Relaxed surfaces of Rh2NbAl (Fm-3m)

Miller indices refer to the conventional cell with roughly a = 6.2 Å. A slab's termination, or an adsorbate's site, needn't be the most stable one. Unless it was free, the lattice is the bulk crystal's, which may come from another functional.

A (110) slab (4 Al, 4 Nb and 8 Rh atoms), relaxed in r2SCAN:
16
Lattice="4.3888 0 0 0 6.2068 0 0 0 21.3633" pbc="T T F"
Al 0 3.103 7.336
Nb 0 0 7.38
Rh 2.194 1.538 7.568
Rh 2.194 4.669 7.568
Nb 2.194 3.103 9.542
Al 2.194 0 9.59
Rh 0 1.511 9.598
Rh 0 4.696 9.598
Nb 0 0 11.821
Rh 2.194 1.592 11.765
Al 0 3.103 11.773
Rh 2.194 4.615 11.765
Rh 0 1.565 13.795
Rh 0 4.642 13.795
Al 2.194 0 14.027
Nb 2.194 3.103 13.983

A (110) slab with O added as an adsorbate (8 Al, 8 Nb, 1 O and 16 Rh atoms), relaxed in r2SCAN with the first 16 atoms held:
33
Lattice="4.3888 6.2068 0 -4.3888 6.2068 0 0 0 21.3633" pbc="T T F"
Nb 0 0 6.131
Al 0 3.103 6.086
Nb 0 6.207 6.131
Al 0 9.31 6.086
Rh -2.194 4.668 6.318
Rh 2.194 4.668 6.318
Rh -2.194 7.745 6.318
Rh 2.194 7.745 6.318
Rh 0 1.512 8.349
Nb -2.194 3.103 8.292
Nb 2.194 3.103 8.292
Rh 0 4.695 8.349
Al -2.194 6.207 8.339
Al 2.194 6.207 8.339
Rh 0 7.719 8.349
Rh 0 10.902 8.349
Al -0.037 3.101 10.5
Rh -2.222 4.639 10.517
Rh 2.199 4.638 10.488
Rh -2.216 7.791 10.518
Rh 2.167 7.784 10.459
Al 0.002 9.33 10.534
Nb -0.032 6.206 10.567
Nb 4.377 6.21 10.58
Rh -0.077 1.602 12.516
Rh 0.053 4.611 12.49
Rh -0.029 7.778 12.519
Rh -0.27 10.874 12.595
Nb 2.126 3.078 12.718
Al 2.111 6.278 12.749
Nb 2.11 9.376 12.828
Al -2.216 6.202 12.876
O -2.867 4.726 13.809

A (110) slab with O added as an adsorbate (8 Al, 8 Nb, 1 O and 16 Rh atoms), relaxed in r2SCAN with the first 16 atoms held:
33
Lattice="4.3888 6.2068 0 -4.3888 6.2068 0 0 0 21.3633" pbc="T T F"
Nb 0 0 6.131
Al 0 3.103 6.086
Nb 0 6.207 6.131
Al 0 9.31 6.086
Rh -2.194 4.668 6.318
Rh 2.194 4.668 6.318
Rh -2.194 7.745 6.318
Rh 2.194 7.745 6.318
Rh 0 1.512 8.349
Nb -2.194 3.103 8.292
Nb 2.194 3.103 8.292
Rh 0 4.695 8.349
Al -2.194 6.207 8.339
Al 2.194 6.207 8.339
Rh 0 7.719 8.349
Rh 0 10.902 8.349
Rh 2.194 7.776 10.446
Al -0.027 3.111 10.514
Rh -2.194 4.639 10.524
Rh 2.194 4.646 10.481
Rh -2.194 7.795 10.51
Al 0.027 9.318 10.514
Nb -4.375 6.204 10.577
Nb -0.014 6.204 10.577
Rh -0.021 1.593 12.513
Rh 0.178 4.626 12.547
Rh 0.021 7.8 12.513
Rh -0.178 10.832 12.547
Nb -2.194 9.284 12.714
Nb -2.194 3.125 12.823
Al 2.194 6.282 12.762
Al -2.194 6.253 12.866
O -2.194 4.715 13.859

A (110) slab with O added as an adsorbate (8 Al, 8 Nb, 1 O and 16 Rh atoms), relaxed in r2SCAN with the first 16 atoms held:
33
Lattice="4.3888 6.2068 0 -4.3888 6.2068 0 0 0 21.3633" pbc="T T F"
Nb 0 0 6.131
Al 0 3.103 6.086
Nb 0 6.207 6.131
Al 0 9.31 6.086
Rh -2.194 4.668 6.318
Rh 2.194 4.668 6.318
Rh -2.194 7.745 6.318
Rh 2.194 7.745 6.318
Rh 0 1.512 8.349
Nb -2.194 3.103 8.292
Nb 2.194 3.103 8.292
Rh 0 4.695 8.349
Al -2.194 6.207 8.339
Al 2.194 6.207 8.339
Rh 0 7.719 8.349
Rh 0 10.902 8.349
Al 0.059 3.103 10.539
Rh -2.194 4.598 10.499
Rh 2.194 4.686 10.456
Rh -2.194 7.728 10.456
Rh 2.194 7.816 10.499
Al -0.059 9.31 10.539
Nb 0 0 10.57
Nb 0 6.207 10.57
Rh 0.013 1.544 12.533
Rh 0.013 4.663 12.533
Rh -0.013 7.751 12.533
Rh -0.013 10.87 12.533
Nb -2.194 3.103 12.675
Al -2.194 6.191 12.747
Al 2.194 6.222 12.747
Nb 2.194 3.103 13.171
O 2.194 3.103 14.873

A (110) slab with CO added as an adsorbate (8 Al, 1 C, 8 Nb, 1 O and 16 Rh atoms), relaxed in r2SCAN with the first 16 atoms held:
34
Lattice="4.3888 6.2068 0 -4.3888 6.2068 0 0 0 21.3633" pbc="T T F"
Nb 0 0 6.131
Al 0 3.103 6.086
Nb 0 6.207 6.131
Al 0 9.31 6.086
Rh -2.194 4.668 6.318
Rh 2.194 4.668 6.318
Rh -2.194 7.745 6.318
Rh 2.194 7.745 6.318
Rh 0 1.512 8.349
Nb -2.194 3.103 8.292
Nb 2.194 3.103 8.292
Rh 0 4.695 8.349
Al -2.194 6.207 8.339
Al 2.194 6.207 8.339
Rh 0 7.719 8.349
Rh 0 10.902 8.349
Rh -2.201 4.584 10.508
Rh 2.125 4.605 10.525
Nb -0.032 6.26 10.55
Rh -2.26 7.811 10.52
Rh 2.185 7.81 10.504
Al -0.041 9.309 10.538
Nb -0.024 12.356 10.541
Al -0.005 3.105 10.603
Rh -0.027 1.269 12.583
Rh -0.034 4.968 12.607
Rh -0.071 7.859 12.558
Rh -0.074 10.78 12.552
Al 2.156 6.241 12.746
Nb -2.143 3.104 12.781
Al -2.243 6.185 12.754
Nb 2.118 3.102 12.898
C -0.198 3.115 13.666
O 0.79 3.143 14.501

A (110) slab with CO added as an adsorbate (8 Al, 1 C, 8 Nb, 1 O and 16 Rh atoms), relaxed in r2SCAN with the first 16 atoms held:
34
Lattice="4.3888 6.2068 0 -4.3888 6.2068 0 0 0 21.3633" pbc="T T F"
Nb 0 0 6.131
Al 0 3.103 6.086
Nb 0 6.207 6.131
Al 0 9.31 6.086
Rh -2.194 4.668 6.318
Rh 2.194 4.668 6.318
Rh -2.194 7.745 6.318
Rh 2.194 7.745 6.318
Rh 0 1.512 8.349
Nb -2.194 3.103 8.292
Nb 2.194 3.103 8.292
Rh 0 4.695 8.349
Al -2.194 6.207 8.339
Al 2.194 6.207 8.339
Rh 0 7.719 8.349
Rh 0 10.902 8.349
Al 0.02 3.103 10.506
Rh -2.193 4.611 10.517
Rh 2.19 4.639 10.483
Rh -2.199 7.774 10.483
Rh 2.195 7.804 10.516
Al -0.025 9.31 10.532
Nb -0.008 6.203 10.563
Nb 4.381 6.21 10.563
Rh -0.03 1.601 12.538
Rh -0.028 4.605 12.539
Rh -0.007 7.746 12.536
Rh -0.008 10.874 12.535
Al -2.199 6.207 12.738
Al 2.19 6.206 12.737
Nb 2.157 9.31 12.727
Nb 2.192 3.103 12.85
C 0.871 3.104 14.494
O 0.375 3.102 15.546

A (110) slab (8 Al, 8 Nb and 16 Rh atoms), relaxed in r2SCAN with the first 16 atoms held:
32
Lattice="4.3888 6.2068 0 -4.3888 6.2068 0 0 0 21.3633" pbc="T T F"
Nb 0 0 6.131
Al 0 3.103 6.086
Nb 0 6.207 6.131
Al 0 9.31 6.086
Rh -2.194 4.668 6.318
Rh 2.194 4.668 6.318
Rh -2.194 7.745 6.318
Rh 2.194 7.745 6.318
Rh 0 1.512 8.349
Nb -2.194 3.103 8.292
Nb 2.194 3.103 8.292
Rh 0 4.695 8.349
Al -2.194 6.207 8.339
Al 2.194 6.207 8.339
Rh 0 7.719 8.349
Rh 0 10.902 8.349
Al -0.001 3.104 10.524
Rh -2.196 4.613 10.513
Rh 2.192 4.615 10.513
Rh -2.197 7.8 10.514
Rh 2.194 7.799 10.514
Al -0.002 9.31 10.526
Nb -0.002 6.209 10.568
Nb 4.388 6.206 10.569
Rh -0.003 1.565 12.543
Rh -0.004 4.645 12.539
Rh -0.003 7.771 12.547
Rh -0.003 10.849 12.545
Nb 2.19 3.105 12.733
Nb 2.193 9.311 12.734
Al -2.198 6.207 12.774
Al 2.192 6.207 12.774
